Relaxed structures: P-4m2 InGaSb2(100) [zincblende (110)] on I-42d AgGaTe2(101)

3 cells of InGaSb2(100) on 2 of AgGaTe2(101), with [001] along [010]; the film is strained by +2.2% and −1.1% in the plane and +0.1% along its normal. The learned potential PET-MAD placed the film on the substrate, for up to three pairs of terminations. DFT then relaxed up to 6 Å on each side of the interface, with the rest of the substrate held and the rest of the film rigid, and the same atoms of each slab alone.

The interface (16 Ag, 31 Ga, 15 In, 30 Sb and 32 Te atoms), relaxed in r2SCAN+rVV10:
124
Lattice="6.3196 0 0 0 13.6224 0 0 0 57.6" pbc="T T F"
Te 4.111 4.024 7.067
Te 0.951 10.836 7.067
Ag 6.155 2.561 7.791
Ag 2.995 9.372 7.791
Ag 5.965 5.405 8.496
Ag 2.805 12.217 8.496
Te 1.735 1.196 8.978
Te 4.894 8.007 8.978
Ga 3.245 3.361 9.427
Ga 0.085 10.172 9.427
Te 1.73 5.393 10.242
Te 4.889 12.204 10.242
Ga 0.014 0.698 10.92
Ga 3.174 7.51 10.92
Te 4.747 2.707 11.508
Te 1.588 9.518 11.508
Ag 0 4.827 12.325
Ag 3.16 11.638 12.325
Te 1.468 0.085 13.025
Te 4.628 6.896 13.025
Ag 3.16 2.155 13.725
Ag 0 8.966 13.725
Te 1.58 4.276 14.524
Te 4.74 11.087 14.524
Ga 3.16 6.293 15.124
Ga 0 13.104 15.124
Te 4.852 1.551 15.824
Te 1.692 8.362 15.824
Ga 0 3.62 16.524
Ga 3.16 10.432 16.524
Te 4.74 5.638 17.125
Te 1.58 12.449 17.125
Ag 3.16 0.948 17.923
Ag 0 7.759 17.923
Te 1.468 3.017 18.623
Te 4.628 9.828 18.623
Ag 3.16 5.086 19.323
Ag 0 11.897 19.323
Te 4.74 0.396 20.122
Te 1.58 7.207 20.122
Ga 0 2.414 20.723
Ga 3.16 9.225 20.723
Te 4.852 4.483 21.422
Te 1.692 11.294 21.422
Ga 0 6.552 22.122
Ga 3.16 13.363 22.122
Te 1.58 1.758 22.723
Te 4.74 8.569 22.723
Ag 2.947 4.029 23.393
Ag 0.098 10.612 23.566
Te 4.731 12.722 24.103
Te 1.416 6.119 24.336
Ag 6.17 1.337 24.885
Ag 3.403 7.997 25.095
Te 4.605 3.502 25.559
Te 1.652 10.047 25.773
Ga 3.213 12.133 26.155
Ga 6.216 5.407 26.38
Te 1.788 0.561 26.715
Te 4.928 7.542 27.42
Ga 3.368 2.486 27.658
Ga 0.214 9.707 27.973
Te 5.046 11.915 28.071
Te 0.899 3.849 28.243
In 3.496 7.242 30.022
Sb 1.49 0.356 30.211
Sb 1.741 9.463 30.16
In 3.617 2.242 30.279
In 3.295 11.857 30.338
Sb 2.184 4.786 30.526
Sb 5.171 7.145 32.324
Ga 0.287 9.408 32.437
Sb 5.183 11.686 32.442
Sb 5.325 2.517 32.466
Ga 0.321 4.876 32.46
Ga 0.497 0.254 32.599
In 3.518 2.608 34.631
In 3.497 7.127 34.632
Sb 1.813 4.865 34.681
Sb 1.792 9.375 34.655
In 3.501 11.609 34.676
Sb 1.905 0.295 34.8
Ga 0.327 0.304 36.901
Sb 5.192 2.575 36.903
Ga 0.327 4.845 36.901
Sb 5.192 7.116 36.903
Ga 0.327 9.386 36.901
Sb 5.192 11.656 36.903
Sb 1.814 0.304 39.124
In 3.479 2.574 39.127
Sb 1.814 4.845 39.124
In 3.479 7.114 39.127
Sb 1.814 9.386 39.124
In 3.479 11.655 39.127
Ga 0.327 0.304 41.348
Ga 0.327 4.845 41.348
Ga 0.327 9.386 41.348
Sb 5.192 2.575 41.35
Sb 5.192 7.116 41.35
Sb 5.192 11.656 41.35
Sb 1.814 0.304 43.572
In 3.479 2.574 43.575
Sb 1.814 4.845 43.572
In 3.479 7.114 43.575
Sb 1.814 9.386 43.572
In 3.479 11.655 43.575
Ga 0.327 0.304 45.796
Sb 5.192 2.575 45.797
Ga 0.327 4.845 45.796
Sb 5.192 7.116 45.797
Ga 0.327 9.386 45.796
Sb 5.192 11.656 45.797
Sb 1.871 0.303 47.966
Sb 1.871 4.844 47.966
Sb 1.871 9.385 47.966
In 3.555 2.575 48.122
In 3.555 7.115 48.122
In 3.555 11.656 48.122
Ga 6.213 0.302 49.709
Ga 6.213 4.843 49.709
Ga 6.213 9.384 49.709
Sb 5.042 2.571 50.55
Sb 5.042 7.112 50.55
Sb 5.042 11.653 50.55

The strained slab of P-4m2 InGaSb2(100) [zincblende (110)] alone (15 Ga, 15 In and 30 Sb atoms), relaxed in r2SCAN+rVV10:
60
Lattice="6.3196 0 0 0 13.6224 0 0 0 33.6" pbc="T T F"
Sb 1.571 0.299 6.544
Sb 1.572 4.84 6.544
Sb 1.572 9.381 6.544
In 3.033 2.57 7.26
In 3.033 7.111 7.259
In 3.033 11.652 7.259
Ga 0.373 0.3 8.922
Ga 0.373 4.841 8.922
Ga 0.373 9.382 8.922
Sb 5.226 2.571 8.965
Sb 5.225 7.112 8.965
Sb 5.226 11.652 8.965
Sb 1.804 0.301 11.191
In 3.481 2.572 11.192
Sb 1.804 4.842 11.191
In 3.481 7.113 11.192
Sb 1.804 9.383 11.191
In 3.481 11.653 11.191
Ga 0.326 0.3 13.413
Sb 5.191 2.57 13.415
Ga 0.326 4.84 13.413
Sb 5.191 7.111 13.415
Ga 0.326 9.381 13.413
Sb 5.191 11.652 13.415
Sb 1.813 0.3 15.636
In 3.478 2.569 15.639
Sb 1.813 4.841 15.636
In 3.478 7.11 15.639
Sb 1.813 9.381 15.636
In 3.478 11.651 15.639
Ga 0.326 0.3 17.86
Sb 5.191 2.57 17.862
Ga 0.326 4.84 17.86
Sb 5.191 7.111 17.862
Ga 0.326 9.381 17.86
Sb 5.191 11.652 17.862
Sb 1.813 0.3 20.084
In 3.478 2.569 20.087
Sb 1.813 4.841 20.084
In 3.478 7.11 20.087
Sb 1.813 9.381 20.084
In 3.478 11.651 20.087
Ga 0.326 0.3 22.307
Sb 5.191 2.57 22.309
Ga 0.326 4.84 22.307
Sb 5.191 7.111 22.309
Ga 0.326 9.381 22.307
Sb 5.191 11.652 22.309
Sb 1.869 0.298 24.478
Sb 1.869 4.839 24.478
Sb 1.869 9.38 24.478
In 3.554 2.57 24.634
In 3.554 7.111 24.634
In 3.554 11.652 24.634
Ga 6.212 0.297 26.221
Ga 6.212 4.838 26.221
Ga 6.212 9.379 26.221
Sb 5.04 2.567 27.062
Sb 5.04 7.108 27.062
Sb 5.04 11.648 27.062

The interface (16 Ag, 31 Ga, 15 In, 30 Sb and 32 Te atoms), relaxed in r2SCAN+rVV10:
124
Lattice="6.3196 0 0 0 13.6224 0 0 0 57.6" pbc="T T F"
Te 4.111 4.024 7.211
Te 0.951 10.836 7.211
Ag 6.155 2.561 7.935
Ag 2.995 9.372 7.935
Ag 5.965 5.405 8.641
Ag 2.805 12.217 8.641
Te 1.735 1.196 9.123
Te 4.894 8.007 9.123
Ga 3.245 3.361 9.572
Ga 0.085 10.172 9.572
Te 1.73 5.393 10.387
Te 4.889 12.204 10.387
Ga 0.014 0.698 11.064
Ga 3.174 7.51 11.064
Te 4.747 2.707 11.653
Te 1.588 9.518 11.653
Ag 0 4.827 12.47
Ag 3.16 11.638 12.47
Te 1.468 0.085 13.169
Te 4.628 6.896 13.169
Ag 3.16 2.155 13.869
Ag 0 8.966 13.869
Te 1.58 4.276 14.668
Te 4.74 11.087 14.668
Ga 3.16 6.293 15.269
Ga 0 13.104 15.269
Te 4.852 1.551 15.969
Te 1.692 8.362 15.969
Ga 0 3.62 16.668
Ga 3.16 10.432 16.668
Te 4.74 5.638 17.269
Te 1.58 12.449 17.269
Ag 3.16 0.948 18.068
Ag 0 7.759 18.068
Te 1.468 3.017 18.768
Te 4.628 9.828 18.768
Ag 3.16 5.086 19.468
Ag 0 11.897 19.468
Te 4.74 0.396 20.267
Te 1.58 7.207 20.267
Ga 0 2.414 20.867
Ga 3.16 9.225 20.867
Te 4.852 4.483 21.567
Te 1.692 11.294 21.567
Ga 0 6.552 22.267
Ga 3.16 13.363 22.267
Te 1.58 1.758 22.868
Te 4.74 8.569 22.868
Ag 2.919 4.05 23.524
Ag 0.107 10.594 23.686
Te 4.755 12.692 24.243
Te 1.438 6.181 24.472
Ag 6.08 1.371 24.992
Ag 3.476 8.025 25.317
Te 4.581 3.554 25.701
Te 1.672 10.075 25.881
Ga 3.255 12.137 26.328
Ga 6.211 5.45 26.475
Te 1.912 0.665 26.642
Te 4.944 7.538 27.679
Ga 3.428 2.509 27.843
Ga 0.252 9.718 28.077
Te 0.938 3.847 28.263
Te 5.049 11.919 28.309
Sb 1.68 0.261 30.111
Ga 3.463 7.255 30.143
Sb 1.933 9.483 30.134
Ga 3.468 2.289 30.345
Ga 3.323 11.823 30.402
Sb 2.288 4.849 30.453
In 0.257 4.867 32.449
Sb 4.918 7.152 32.419
Sb 5.051 2.482 32.477
In 0.293 9.399 32.45
Sb 4.93 11.656 32.535
In 0.419 0.214 32.555
Ga 3.508 2.575 34.675
Sb 1.999 4.833 34.68
Ga 3.446 7.102 34.704
Sb 1.995 9.364 34.689
Ga 3.467 11.616 34.739
Sb 2.074 0.287 34.78
In 0.308 0.285 36.934
Sb 4.963 2.557 36.931
In 0.308 4.826 36.934
Sb 4.963 7.097 36.931
In 0.308 9.367 36.934
Sb 4.963 11.638 36.931
Sb 2.021 0.286 39.157
Ga 3.475 2.556 39.155
Sb 2.021 4.827 39.157
Ga 3.475 7.097 39.155
Sb 2.021 9.368 39.157
Ga 3.475 11.638 39.155
In 0.308 0.285 41.382
Sb 4.963 2.557 41.379
In 0.308 4.826 41.382
Sb 4.963 7.097 41.379
In 0.308 9.367 41.382
Sb 4.963 11.638 41.379
Sb 2.021 0.286 43.604
Ga 3.475 2.556 43.602
Sb 2.021 4.827 43.604
Ga 3.475 7.097 43.602
Sb 2.021 9.368 43.604
Ga 3.475 11.638 43.602
In 0.308 0.285 45.829
Sb 4.963 2.557 45.826
In 0.308 4.826 45.829
Sb 4.963 7.097 45.826
In 0.308 9.367 45.829
Sb 4.963 11.638 45.826
Sb 2.066 0.284 48.048
Sb 2.066 4.824 48.048
Sb 2.066 9.365 48.048
Ga 3.524 2.554 48.101
Ga 3.524 7.095 48.101
Ga 3.524 11.636 48.101
In 6.18 0.283 49.745
In 6.18 4.824 49.745
In 6.18 9.365 49.745
Sb 4.742 2.552 50.482
Sb 4.742 7.093 50.482
Sb 4.742 11.634 50.482

The strained slab of P-4m2 InGaSb2(100) [zincblende (110)] alone (15 Ga, 15 In and 30 Sb atoms), relaxed in r2SCAN+rVV10:
60
Lattice="6.3196 0 0 0 13.6224 0 0 0 33.6" pbc="T T F"
Sb 1.843 0.306 6.528
Sb 1.841 4.847 6.529
Sb 1.841 9.388 6.529
Ga 3.01 2.579 7.38
Ga 3.008 7.118 7.381
Ga 3.011 11.658 7.379
In 0.339 0.31 8.944
In 0.337 4.852 8.944
In 0.338 9.392 8.945
Sb 4.976 2.58 9.136
Sb 4.973 7.122 9.136
Sb 4.976 11.662 9.136
Sb 1.984 0.309 11.266
Ga 3.448 2.579 11.328
Sb 1.982 4.851 11.265
Ga 3.447 7.121 11.329
Sb 1.983 9.392 11.266
Ga 3.449 11.661 11.328
In 0.303 0.308 13.525
Sb 4.957 2.58 13.522
In 0.303 4.849 13.525
Sb 4.957 7.121 13.522
In 0.303 9.39 13.525
Sb 4.957 11.662 13.522
Sb 2.016 0.31 15.747
Ga 3.47 2.58 15.745
Sb 2.016 4.85 15.747
Ga 3.47 7.121 15.745
Sb 2.016 9.391 15.747
Ga 3.47 11.661 15.745
In 0.303 0.308 17.972
Sb 4.957 2.58 17.969
In 0.303 4.849 17.972
Sb 4.957 7.121 17.969
In 0.303 9.39 17.972
Sb 4.957 11.662 17.969
Sb 2.016 0.31 20.195
Ga 3.47 2.58 20.193
Sb 2.016 4.85 20.195
Ga 3.47 7.121 20.193
Sb 2.016 9.391 20.195
Ga 3.47 11.661 20.193
In 0.303 0.308 22.419
Sb 4.957 2.58 22.416
In 0.303 4.849 22.419
Sb 4.957 7.121 22.416
In 0.303 9.39 22.419
Sb 4.957 11.662 22.416
Sb 2.06 0.307 24.639
Sb 2.06 4.848 24.639
Sb 2.06 9.389 24.639
Ga 3.519 2.578 24.691
Ga 3.519 7.118 24.691
Ga 3.519 11.659 24.691
In 6.174 0.307 26.335
In 6.174 4.847 26.335
In 6.174 9.388 26.335
Sb 4.737 2.576 27.072
Sb 4.737 7.116 27.072
Sb 4.737 11.657 27.072

The interface (16 Ag, 31 Ga, 15 In, 30 Sb and 32 Te atoms), relaxed in r2SCAN+rVV10:
124
Lattice="6.3196 0 0 0 13.6224 0 0 0 57.6" pbc="T T F"
Te 1.66 1.263 7.135
Te 4.82 8.074 7.135
Te 1.593 5.488 8.075
Te 4.753 12.3 8.075
Ga 2.767 3.211 8.345
Ga 5.927 10.022 8.345
Ga 6.292 0.601 9.003
Ga 3.132 7.412 9.003
Te 4.864 2.736 9.766
Te 1.704 9.548 9.766
Ag 0.142 4.957 10.382
Ag 3.301 11.768 10.382
Te 1.432 0.058 11.142
Te 4.592 6.869 11.142
Ag 3.129 2.126 11.846
Ag 6.289 8.937 11.846
Te 1.58 4.276 12.661
Te 4.74 11.087 12.661
Ga 3.16 6.293 13.261
Ga 0 13.104 13.261
Te 4.852 1.551 13.961
Te 1.692 8.362 13.961
Ga 0 3.62 14.661
Ga 3.16 10.432 14.661
Te 4.74 5.638 15.262
Te 1.58 12.449 15.262
Ag 3.16 0.948 16.061
Ag 0 7.759 16.061
Te 1.468 3.017 16.76
Te 4.628 9.828 16.76
Ag 3.16 5.086 17.46
Ag 0 11.897 17.46
Te 4.74 0.396 18.259
Te 1.58 7.207 18.259
Ga 0 2.414 18.86
Ga 3.16 9.225 18.86
Te 4.852 4.483 19.56
Te 1.692 11.294 19.56
Ga 0 6.552 20.259
Ga 3.16 13.363 20.259
Te 1.58 1.758 20.86
Te 4.74 8.569 20.86
Ag 3.16 3.88 21.659
Ag 0 10.691 21.659
Te 1.468 5.949 22.359
Te 4.628 12.76 22.359
Ag 0 1.207 23.059
Ag 3.16 8.018 23.059
Te 1.564 10.124 23.823
Te 4.767 3.362 23.888
Ga 3.182 12.106 24.431
Ga 6.314 5.401 24.505
Te 1.75 0.634 25.061
Te 4.78 7.38 25.268
Ga 3.179 2.73 25.874
Ga 6.313 9.469 25.851
Te 4.767 11.522 26.396
Te 1.579 4.711 26.618
Ag 0.437 13.43 27.301
Ag 3.218 6.882 27.612
Ag 0.051 2.847 27.832
Te 4.109 1.316 27.937
Te 1.585 9.141 27.872
Ag 2.568 11.799 28.414
Sb 4.622 6.687 29.952
In 0.585 13.017 29.96
In 6.217 9.003 30.166
Sb 4.625 11.318 30.25
In 6.299 4.533 30.378
Sb 5.27 1.878 30.507
Sb 1.977 4.405 32.318
Ga 3.373 6.72 32.326
Sb 1.841 8.944 32.277
Ga 3.325 2.064 32.426
Sb 1.915 13.404 32.419
Ga 3.403 11.161 32.523
Sb 4.851 2.121 34.621
In 0.204 4.393 34.565
Sb 4.824 6.649 34.581
In 0.23 8.872 34.571
In 0.168 13.452 34.606
Sb 4.882 11.141 34.691
Ga 3.347 2.096 36.828
Sb 1.893 4.367 36.83
Ga 3.347 6.637 36.828
Sb 1.893 8.908 36.83
Ga 3.347 11.178 36.828
Sb 1.893 13.448 36.83
Sb 4.834 2.096 39.052
In 0.18 4.365 39.055
Sb 4.834 6.637 39.052
In 0.18 8.906 39.055
Sb 4.834 11.178 39.052
In 0.18 13.447 39.055
Ga 3.347 2.096 41.276
Sb 1.893 4.367 41.277
Ga 3.347 6.637 41.276
Sb 1.893 8.908 41.277
Ga 3.347 11.178 41.276
Sb 1.893 13.448 41.277
Sb 4.834 2.096 43.499
In 0.18 4.365 43.502
Sb 4.834 6.637 43.499
In 0.18 8.906 43.502
Sb 4.834 11.178 43.499
In 0.18 13.447 43.502
Ga 3.347 2.096 45.723
Sb 1.893 4.367 45.725
Ga 3.347 6.637 45.723
Sb 1.893 8.908 45.725
Ga 3.347 11.178 45.723
Sb 1.893 13.448 45.725
Sb 4.891 2.095 47.893
Sb 4.891 6.636 47.893
Sb 4.891 11.177 47.893
In 0.256 4.366 48.049
In 0.256 8.907 48.049
In 0.256 13.448 48.049
Ga 2.914 2.094 49.636
Ga 2.914 6.635 49.636
Ga 2.914 11.175 49.636
Sb 1.742 4.363 50.477
Sb 1.742 8.904 50.477
Sb 1.742 13.445 50.477
